Relaxed point defects in FeB3Al5As9O36 (C2)

Each is one defect in a periodic cell, named by the atoms that it adds and removes. Nearby atoms may have rearranged, and its site needn't be the most stable one. Unless it was free, the lattice is the bulk crystal's, which may come from another functional.

One O vacancy (Al10As18B6Fe2O71, net moment 10 μB), relaxed in r2SCAN+U:
107
Lattice="8.5594 0 0.0664 17.2043 0 11.0204 17.1188 -14.5903 0.1327" pbc="T T T"
B 4.282 -0.23 0.035
Al 12.884 -9.921 0.125
Fe 12.882 -5.071 0.133
Fe 17.102 -12.452 0.168
B 17.099 -7.514 0.162
O 5.416 -1.1 0.365
O 18.249 -8.363 0.491
O 14.168 -10.853 0.815
O 14.137 -6.301 0.753
O 9.878 -3.57 0.754
O 18.404 -13.592 0.888
O 16.778 -6.676 1.329
O 7.907 -1.7 1.321
O 21.094 -13.973 1.353
O 20.758 -8.9 1.4
O 16.666 -11.281 1.574
O 12.392 -3.938 1.553
As 6.439 -1.032 1.713
As 19.283 -8.271 1.837
As 19.626 -13.481 2.039
As 15.286 -6.191 1.981
As 10.893 -3.394 2.082
As 23.756 -10.67 2.195
O 23.873 -14.049 2.325
O 19.57 -6.725 2.379
O 15.471 -4.569 2.371
O 19.85 -11.875 2.475
O 15.333 -9.08 2.636
O 11.054 -1.795 2.597
O 18.667 -9.257 3.046
O 14.358 -1.938 3.036
O 14.714 -6.95 3.377
O 10.261 -4.246 3.368
O 23.145 -11.567 3.474
O 27.748 -14.248 3.558
Al 14.802 -3.537 3.63
Al 19.103 -10.826 3.67
Al 23.357 -13.261 3.794
Al 18.93 -5.947 3.828
B 10.652 -1.082 3.826
B 23.412 -8.343 3.942
O 17.446 -6.68 4.245
O 21.984 -8.788 4.287
O 13.343 -4.219 4.28
O 9.291 -1.419 4.283
O 30.436 -13.977 4.386
O 26.201 -11.541 4.35
O 16.032 -3.379 4.847
O 11.613 -1.343 4.955
O 24.494 -13.494 5.084
O 28.728 -10.63 5.111
O 24.207 -8.518 5.083
O 20.111 -6.128 5.11
As 12.887 -0.381 5.524
As 25.713 -12.501 5.628
As 21.433 -9.701 5.585
As 25.807 -7.876 5.578
As 21.398 -5.19 5.612
As 17.155 -2.388 5.558
O 22.608 -6.198 6.146
O 14.151 -1.346 6.103
O 26.94 -13.472 6.197
O 22.518 -10.706 6.328
O 18.282 -3.375 6.272
O 20.806 -8.667 6.826
O 16.467 -1.435 6.783
O 29.575 -13.978 6.928
O 25.221 -11.515 6.884
O 25.351 -6.77 6.853
O 20.948 -4.193 6.881
B 15.105 -1.107 7.243
Al 23.893 -6.024 7.317
Al 28.1 -13.273 7.463
Al 19.49 -3.507 7.507
Al 32.323 -10.838 7.612
O 24.036 -4.317 7.718
O 32.253 -14.279 7.803
O 28.341 -11.587 7.847
B 28.448 -8.328 7.845
O 28.23 -6.975 8.013
O 19.942 -1.927 8.128
O 24.25 -9.291 8.187
O 23.256 -1.852 8.514
O 27.715 -9.143 8.685
O 31.652 -11.895 8.846
O 23.32 -6.759 8.825
O 27.349 -4.559 8.812
O 36.152 -14.026 9.017
As 23.442 -3.454 9.017
As 27.789 -10.785 9.196
As 31.845 -13.507 9.259
As 32.173 -8.299 9.445
As 27.561 -6.113 9.365
As 19.314 -1.008 9.383
O 21.963 -4.001 9.603
O 34.84 -11.268 9.778
O 30.673 -8.939 9.833
O 17.831 -1.644 9.766
O 26.071 -6.668 9.915
O 38.926 -13.983 10.003
O 24.493 -3.609 10.318
O 33.075 -13.628 10.401
O 37.404 -10.949 10.537
O 28.713 -6.215 10.566
O 20.339 -1.085 10.726
O 33.178 -8.379 10.808
Al 25.758 -2.684 11.07
